Relaxed structures: In0.3125Ga0.6875As0.3125Sb0.6875/In0.5Al0.5As0.625Sb0.375 on GaSb(001)

Each layer is strained to the substrate's lattice, and an alloy is one quasirandom cell.

A superlattice of the two layers (Al10As21Ga17In21Sb27), relaxed in r2SCAN:
96
Lattice="8.6394 0 0 0 8.6394 0 0 0 36.1873" pbc="T T T"
Ga 4.349 4.339 0.636
Ga 0.007 4.363 0.743
Ga 4.373 8.607 0.812
In 8.611 8.604 0.9
Sb 2.204 4.333 2.197
Sb 6.465 4.392 2.177
As 6.372 8.536 2.291
Sb 2.285 0.007 2.456
In 6.45 2.087 3.748
Ga 6.43 6.522 3.722
Ga 2.213 6.395 3.823
Ga 2.204 2.265 3.856
Sb 8.621 6.392 5.216
Sb 4.345 6.389 5.342
Sb 0.059 2.268 5.384
Sb 4.278 2.281 5.456
Ga 8.567 4.399 6.949
In 0.052 8.584 6.891
Ga 4.426 4.375 7.024
In 4.271 8.618 6.983
As 6.51 4.443 8.377
Sb 2.16 4.36 8.466
Sb 6.513 8.536 8.574
Sb 2.123 8.627 8.705
In 6.561 2.319 9.932
Ga 6.488 6.334 10.003
Ga 2.073 2.234 10.059
Ga 2.167 6.425 10.113
As 8.627 6.346 11.354
As 4.342 6.422 11.41
Sb 4.268 2.18 11.521
As 0.056 2.28 11.463
Ga 0.037 4.354 12.805
In 8.559 8.592 12.803
Ga 4.285 4.44 12.893
Ga 4.399 8.483 12.853
Sb 6.503 4.408 14.278
As 6.386 8.512 14.319
Sb 2.134 4.356 14.412
Sb 2.242 8.602 14.377
In 6.444 2.067 15.793
Ga 6.463 6.54 15.813
Ga 2.185 2.137 15.88
Ga 2.139 6.504 15.933
Sb 0.061 2.094 17.421
Sb 4.326 6.418 17.379
Sb 8.595 6.533 17.373
Sb 4.249 2.21 17.484
Al 4.224 4.347 19.009
In 0.06 4.332 19.057
In 4.333 8.598 19.103
In 8.602 8.61 19.219
As 2.281 4.342 20.502
Sb 6.342 4.397 20.58
As 2.192 8.623 20.606
As 6.418 8.561 20.729
In 2.283 2.171 22.043
In 2.274 6.473 22.087
Al 6.322 6.547 22.139
In 6.349 2.114 22.197
Sb 8.548 6.409 23.571
Sb 0.044 2.228 23.693
As 4.39 6.511 23.672
As 4.263 2.137 23.783
Al 4.26 4.35 24.97
Al 4.315 8.615 25.071
Al 0.097 4.364 25.197
In 8.614 8.596 25.279
As 2.246 4.435 26.43
Sb 6.422 4.316 26.525
As 2.326 8.531 26.517
As 6.282 8.634 26.617
In 2.28 2.171 27.885
Al 2.315 6.474 27.867
Al 6.311 2.08 27.978
Al 6.316 6.55 27.978
Sb 0.03 6.511 29.259
Sb 8.553 2.117 29.383
As 4.278 6.394 29.369
As 4.382 2.23 29.476
Al 4.265 4.34 30.777
In 4.319 8.601 30.872
In 0.074 4.355 31.004
In 8.628 8.586 31.103
As 2.356 4.31 32.333
As 2.235 0.01 32.448
Sb 6.314 4.433 32.439
As 6.394 8.524 32.522
In 2.339 2.177 33.926
In 2.339 6.464 33.884
In 6.342 2.091 33.958
Al 6.32 6.568 34.005
Sb 8.599 6.435 35.356
Sb 0.022 2.216 35.469
As 4.394 6.523 35.543
As 4.34 2.113 35.64
